Relaxed structures from a DFT study of these cases:
- the reaction [C4H12NSi]* + Ru(tmm)(CO)3 → [C4H12NSi]Ru(tmm)(CO)2* + CO (Ru(tmm)(CO)3 = tricarbonyl(trimethylenemethane)ruthenium) at a full inhibitor layer of bis(dimethylamino)dimethylsilane (bound by SiMe2(NMe2)2 + H* → SiC4H12N* + C2H7N; 0.7 per nm²) on methylated amorphous SiO2 (a model of SiOCH), with 2.8 Si-CH3 and 1.4 OH per nm²
- the reaction Ru(tmm)(CO)3 → Ru(tmm)(CO)2* + CO (Ru(tmm)(CO)3 = tricarbonyl(trimethylenemethane)ruthenium) at a full inhibitor layer of bis(dimethylamino)dimethylsilane (bound by SiMe2(NMe2)2 + H* → SiC4H12N* + C2H7N; 0.7 per nm²) on methylated amorphous SiO2 (a model of SiOCH), with 2.8 Si-CH3 and 1.4 OH per nm²
- the reaction O-H* + Ru(tmm)(CO)3 → O-Ru(CO)3(tmm·H)* (Ru(tmm)(CO)3 = tricarbonyl(trimethylenemethane)ruthenium) at a full inhibitor layer of bis(dimethylamino)dimethylsilane (bound by SiMe2(NMe2)2 + H* → SiC4H12N* + C2H7N; 0.7 per nm²) on methylated amorphous SiO2 (a model of SiOCH), with 2.8 Si-CH3 and 1.4 OH per nm²
- tricarbonyl(trimethylenemethane)ruthenium adsorbed on a full inhibitor layer of bis(dimethylamino)dimethylsilane (bound by SiMe2(NMe2)2 + H* → SiC4H12N* + C2H7N; 0.7 per nm²) on methylated amorphous SiO2 (a model of SiOCH), with 2.8 Si-CH3 and 1.4 OH per nm²

They can include metastable forms and reference structures, such as a clean host or a free molecule. Learned potentials proposed many of the starting structures, and made any amorphous part.

A slab (C8H31NO56Si30), relaxed in r2SCAN+rVV10 with the first 34 atoms held:
126
Lattice="12.0481 0 0 -0.1842 12.0409 0 0 0 27.5" pbc="T T F"
H 6.495 8.504 6
H 1.397 2.37 6.221
H 5.891 4.253 6.189
H 11.44 11.547 6.235
O 0.269 11.591 6.618
O 0.771 2.226 6.933
O 8.161 3.645 7.092
H 10.633 4.226 7.212
Si 6.606 3.958 7.436
Si 6.571 8.685 7.449
Si 0.771 0.764 7.654
O 7.192 10.182 7.743
H 2.94 4.14 7.884
Si 9.444 3.98 8.027
O 5.941 2.668 8.148
O 7.549 7.546 8.092
O 5.076 8.57 8.086
O 2.237 0.405 8.21
O 6.488 5.182 8.481
O 9.145 0.083 8.704
O 11.695 0.874 8.784
O 9.067 5.368 8.81
O 3.884 10.753 8.875
O 9.703 2.679 8.951
Si 7.654 6.183 8.968
Si 7.948 10.878 9
Si 3.326 0.06 9.347
Si 10.2 1.178 9.301
Si 4.285 9.267 9.312
O 8.806 9.659 9.647
O 2.968 8.441 9.835
O 6.863 11.426 10.101
O 5.329 9.28 10.562
O 2.308 11.819 10.685
Si 3.018 4.299 9.33
O 3.015 5.894 9.469
O 4.472 1.164 9.662
Si 5.368 2.514 9.671
O 4.387 3.746 9.99
O 1.806 3.6 10.151
O 7.305 6.463 10.516
Si 2.848 7.024 10.58
O 6.531 2.621 10.817
O 10.324 1.087 10.902
Si 9.202 9.48 11.212
O 1.405 6.79 11.288
O 11.726 3.265 11.53
O 10.679 10.029 11.479
O 4.132 7.034 11.585
Si 1.296 3.317 11.664
O 9.019 7.966 11.719
Si 7.094 11.467 11.715
Si 10.464 2.34 11.917
O 9.037 3.161 11.856
Si 4.969 8.402 11.918
Si 7.582 2.411 12.039
Si 7.674 7.091 11.951
Si 2.003 0.297 12.131
O 7.939 0.845 12.066
O 8.173 10.348 12.096
O 1.964 1.931 12.214
O 0.313 11.835 12.331
O 6.408 7.964 12.518
O 1.682 4.574 12.645
O 5.864 11.27 12.745
Si 1.155 6.122 12.753
Si 11.43 10.61 12.784
O 3.979 9.251 12.87
O 8 5.962 13.035
O 0.273 9.359 13.286
O 2.736 11.619 13.259
O 10.752 1.83 13.405
O 11.696 6.13 13.359
O 7.092 2.753 13.549
O 1.93 7.173 13.739
H 9.227 3.887 13.761
O 10.399 11.246 13.879
Si 3.355 10.284 13.955
Si 1.134 8.48 14.341
Si 5.967 11.247 14.411
Si 10.347 0.711 14.501
O 9.176 4.288 14.638
Si 8.5 5.777 14.576
H 7.067 9.111 14.699
H 8.277 10.387 14.721
O 6.242 0.724 14.94
O 8.799 1.01 14.863
Si 7.399 1.859 14.919
Si 11.295 6.489 14.936
O 2.265 9.5 14.88
O 9.705 6.82 14.953
C 7.274 10.124 15.047
O 4.529 10.72 14.95
H 6.231 5.463 15.434
O 0.06 7.859 15.38
C 7.099 6.053 15.73
H 6.813 7.107 15.705
O 11.291 0.903 15.766
H 11.457 4.169 15.752
H 2.787 0.812 15.924
H 0.869 5.113 16.113
C 11.826 5.143 16.072
H 7.242 10.126 16.139
C 7.247 2.768 16.504
H 6.327 3.351 16.546
H 8.094 3.418 16.704
H 2.04 11.365 16.708
H 7.357 5.805 16.76
H 0.035 10.223 16.829
C 2.492 0.365 16.885
H 2.038 3.007 16.874
H 11.467 5.336 17.086
Si 11.822 0.584 17.303
H 7.192 2.013 17.293
H 10.454 10.473 17.422
H 3.377 0.374 17.532
N 1.396 1.086 17.51
C 11.493 10.79 17.551
C 1.752 2.464 17.787
H 10.638 2.595 18.141
H 0.921 2.997 18.249
H 9.695 1.132 18.381
C 10.705 1.546 18.437
H 2.605 2.505 18.475
H 11.815 10.493 18.55
H 11.029 1.502 19.478

A slab (C15H37NO59RuSi30), relaxed in r2SCAN+rVV10 with the first 34 atoms held:
143
Lattice="12.0481 0 0 -0.1842 12.0409 0 0 0 27.5" pbc="T T F"
H 6.495 8.504 6
H 1.397 2.37 6.221
H 5.891 4.253 6.189
H 11.44 11.547 6.235
O 0.269 11.591 6.618
O 0.771 2.226 6.933
O 8.161 3.645 7.092
H 10.633 4.226 7.212
Si 6.606 3.958 7.436
Si 6.571 8.685 7.449
Si 0.771 0.764 7.654
O 7.192 10.182 7.743
H 2.94 4.14 7.884
Si 9.444 3.98 8.027
O 5.941 2.668 8.148
O 7.549 7.546 8.092
O 5.076 8.57 8.086
O 2.237 0.405 8.21
O 6.488 5.182 8.481
O 9.145 0.083 8.704
O 11.695 0.874 8.784
O 9.067 5.368 8.81
O 3.884 10.753 8.875
O 9.703 2.679 8.951
Si 7.654 6.183 8.968
Si 7.948 10.878 9
Si 3.326 0.06 9.347
Si 10.2 1.178 9.301
Si 4.285 9.267 9.312
O 8.806 9.659 9.647
O 2.968 8.441 9.835
O 6.863 11.426 10.101
O 5.329 9.28 10.562
O 2.308 11.819 10.685
Si 3.014 4.3 9.332
O 3 5.894 9.471
O 4.471 1.166 9.663
Si 5.367 2.517 9.67
O 4.384 3.749 9.988
O 1.804 3.599 10.157
O 7.304 6.47 10.512
Si 2.846 7.024 10.585
O 6.534 2.633 10.812
O 10.325 1.088 10.904
Si 9.2 9.487 11.215
O 1.408 6.792 11.305
O 11.731 3.255 11.546
O 10.672 10.049 11.488
O 4.139 7.027 11.58
Si 1.302 3.316 11.673
O 9.024 7.971 11.719
Si 7.091 11.471 11.716
Si 10.467 2.332 11.93
O 9.043 3.158 11.868
Si 7.679 7.092 11.948
Si 4.977 8.394 11.914
Si 7.579 2.418 12.038
Si 2.008 0.299 12.128
O 7.933 0.852 12.057
O 8.171 10.353 12.099
O 1.981 1.933 12.222
O 0.312 11.857 12.335
O 6.416 7.966 12.515
O 1.682 4.574 12.655
O 5.864 11.276 12.75
Si 1.151 6.12 12.768
Si 11.435 10.626 12.787
O 3.986 9.237 12.867
O 7.997 5.949 13.016
O 2.744 11.605 13.24
O 0.297 9.379 13.262
O 10.757 1.824 13.422
O 11.694 6.124 13.379
O 7.077 2.764 13.542
H 9.242 3.904 13.75
O 1.924 7.173 13.754
Si 3.363 10.274 13.942
O 10.422 11.252 13.908
Si 1.128 8.492 14.334
Si 5.962 11.259 14.417
Si 10.318 0.715 14.516
O 9.186 4.301 14.629
Si 8.488 5.781 14.562
H 8.267 10.376 14.741
O 8.759 0.994 14.822
H 7.03 9.122 14.751
O 6.205 0.744 14.935
Si 7.375 1.868 14.913
Si 11.264 6.527 14.941
O 9.674 6.854 14.919
O 2.272 9.497 14.872
O 4.522 10.727 14.944
C 7.259 10.14 15.073
H 1.649 0.886 15.156
H 6.22 5.44 15.398
O 0.029 7.903 15.36
C 7.078 6.04 15.705
H 6.776 7.088 15.673
O 11.187 0.94 15.835
H 11.35 4.262 15.894
C 2.117 0.503 16.07
H 3.168 0.793 16.061
C 11.756 5.239 16.15
H 1.871 11.46 16.083
H 1.122 2.85 16.167
H 0.798 5.18 16.196
H 7.224 10.166 16.165
C 7.259 2.768 16.505
C 4.02 7.591 16.515
H 11.079 10.252 16.472
H 6.345 3.359 16.571
H 8.115 3.409 16.695
H 7.325 5.799 16.739
O 3.11 7.086 16.946
C 1.519 2.533 17.137
H 11.407 5.516 17.148
H 2.563 2.843 17.213
Si 11.804 0.467 17.299
N 1.442 1.061 17.257
H 7.208 2.007 17.288
H 3.614 10.662 17.335
H 0.514 10.208 17.433
C 11.569 10.653 17.362
H 4.73 0.936 17.471
H 0.958 3.017 17.933
H 11.009 10.312 18.234
H 10.756 2.424 18.374
C 3.479 10.692 18.41
C 4.57 0.9 18.544
H 9.768 0.975 18.51
C 10.794 1.351 18.573
H 3.243 9.748 18.888
H 5.035 1.692 19.12
Ru 2.458 0.399 19.195
C 4.197 11.668 19.164
H 11.141 1.198 19.594
C 0.933 11.437 20.03
C 2.063 1.982 20.127
O 0.209 10.783 20.648
C 3.83 11.738 20.552
O 1.884 2.922 20.769
H 3.586 10.819 21.07
H 4.45 0.476 21.165

A slab (C14H37NO58RuSi30), relaxed in r2SCAN+rVV10 with the first 34 atoms held:
141
Lattice="12.0481 0 0 -0.1842 12.0409 0 0 0 27.5" pbc="T T F"
H 6.495 8.504 6
H 1.397 2.37 6.221
H 5.891 4.253 6.189
H 11.44 11.547 6.235
O 0.269 11.591 6.618
O 0.771 2.226 6.933
O 8.161 3.645 7.092
H 10.633 4.226 7.212
Si 6.606 3.958 7.436
Si 6.571 8.685 7.449
Si 0.771 0.764 7.654
O 7.192 10.182 7.743
H 2.94 4.14 7.884
Si 9.444 3.98 8.027
O 5.941 2.668 8.148
O 7.549 7.546 8.092
O 5.076 8.57 8.086
O 2.237 0.405 8.21
O 6.488 5.182 8.481
O 9.145 0.083 8.704
O 11.695 0.874 8.784
O 9.067 5.368 8.81
O 3.884 10.753 8.875
O 9.703 2.679 8.951
Si 7.654 6.183 8.968
Si 7.948 10.878 9
Si 3.326 0.06 9.347
Si 10.2 1.178 9.301
Si 4.285 9.267 9.312
O 8.806 9.659 9.647
O 2.968 8.441 9.835
O 6.863 11.426 10.101
O 5.329 9.28 10.562
O 2.308 11.819 10.685
Si 3.013 4.299 9.332
O 2.998 5.893 9.47
O 4.471 1.166 9.663
Si 5.367 2.517 9.671
O 4.385 3.75 9.987
O 1.805 3.596 10.158
O 7.303 6.47 10.512
Si 2.844 7.024 10.584
O 6.535 2.632 10.813
O 10.325 1.087 10.904
Si 9.201 9.485 11.215
O 1.407 6.793 11.305
O 11.732 3.252 11.547
O 10.674 10.043 11.488
O 4.138 7.027 11.577
Si 1.302 3.314 11.674
O 9.021 7.969 11.719
Si 7.092 11.471 11.715
Si 10.467 2.33 11.931
O 9.043 3.158 11.87
Si 7.675 7.092 11.947
Si 4.974 8.393 11.913
Si 7.58 2.417 12.039
Si 2.011 0.297 12.13
O 7.935 0.851 12.057
O 8.172 10.352 12.099
O 1.981 1.931 12.224
O 0.315 11.854 12.337
O 6.413 7.967 12.516
O 1.68 4.573 12.655
O 5.864 11.278 12.749
Si 1.15 6.119 12.768
Si 11.438 10.622 12.787
O 3.984 9.237 12.865
O 7.987 5.951 13.019
O 2.748 11.603 13.242
O 0.302 9.377 13.264
O 10.757 1.82 13.424
O 11.691 6.123 13.377
O 7.077 2.761 13.543
H 9.237 3.912 13.755
O 1.923 7.168 13.755
Si 3.364 10.271 13.945
O 10.421 11.247 13.905
Si 1.134 8.489 14.337
Si 5.965 11.259 14.415
Si 10.318 0.709 14.515
O 9.175 4.308 14.634
Si 8.481 5.789 14.565
H 7.049 9.128 14.737
H 8.275 10.388 14.725
O 8.76 0.992 14.823
O 6.205 0.742 14.939
Si 7.376 1.866 14.915
Si 11.259 6.532 14.936
O 9.669 6.863 14.912
O 2.278 9.491 14.876
O 4.53 10.715 14.945
C 7.271 10.145 15.063
H 1.668 0.798 15.169
H 6.219 5.451 15.429
O 0.029 7.903 15.359
C 7.08 6.055 15.719
H 6.779 7.104 15.689
O 11.189 0.925 15.835
H 11.331 4.27 15.901
C 2.137 0.477 16.106
H 3.18 0.794 16.089
H 1.098 2.81 16.072
H 0.782 5.179 16.201
C 11.741 5.246 16.151
H 7.244 10.168 16.156
H 1.92 11.435 16.177
C 7.266 2.77 16.505
H 11.158 10.24 16.478
H 6.362 3.377 16.566
H 8.132 3.397 16.696
H 7.343 5.817 16.75
C 1.492 2.548 17.059
H 2.529 2.88 17.129
H 11.389 5.529 17.147
Si 11.806 0.473 17.304
N 1.437 1.084 17.254
H 7.197 2.013 17.291
C 11.591 10.66 17.39
H 3.782 10.889 17.446
H 0.536 10.228 17.524
H 4.686 1.231 17.55
H 0.915 3.061 17.825
H 10.985 10.324 18.233
H 9.742 1.028 18.437
H 10.797 2.434 18.424
C 3.621 10.927 18.517
C 4.509 1.207 18.621
C 10.778 1.352 18.568
H 3.455 9.976 19.008
Ru 2.435 0.543 19.232
H 4.894 2.049 19.184
C 4.233 11.977 19.266
H 11.069 1.135 19.595
C 0.97 11.486 20.045
C 1.874 2.102 20.116
C 4.009 0.004 20.643
O 0.279 10.784 20.647
O 1.588 3.038 20.726
H 4.361 0.83 21.248
H 3.647 11.119 21.176
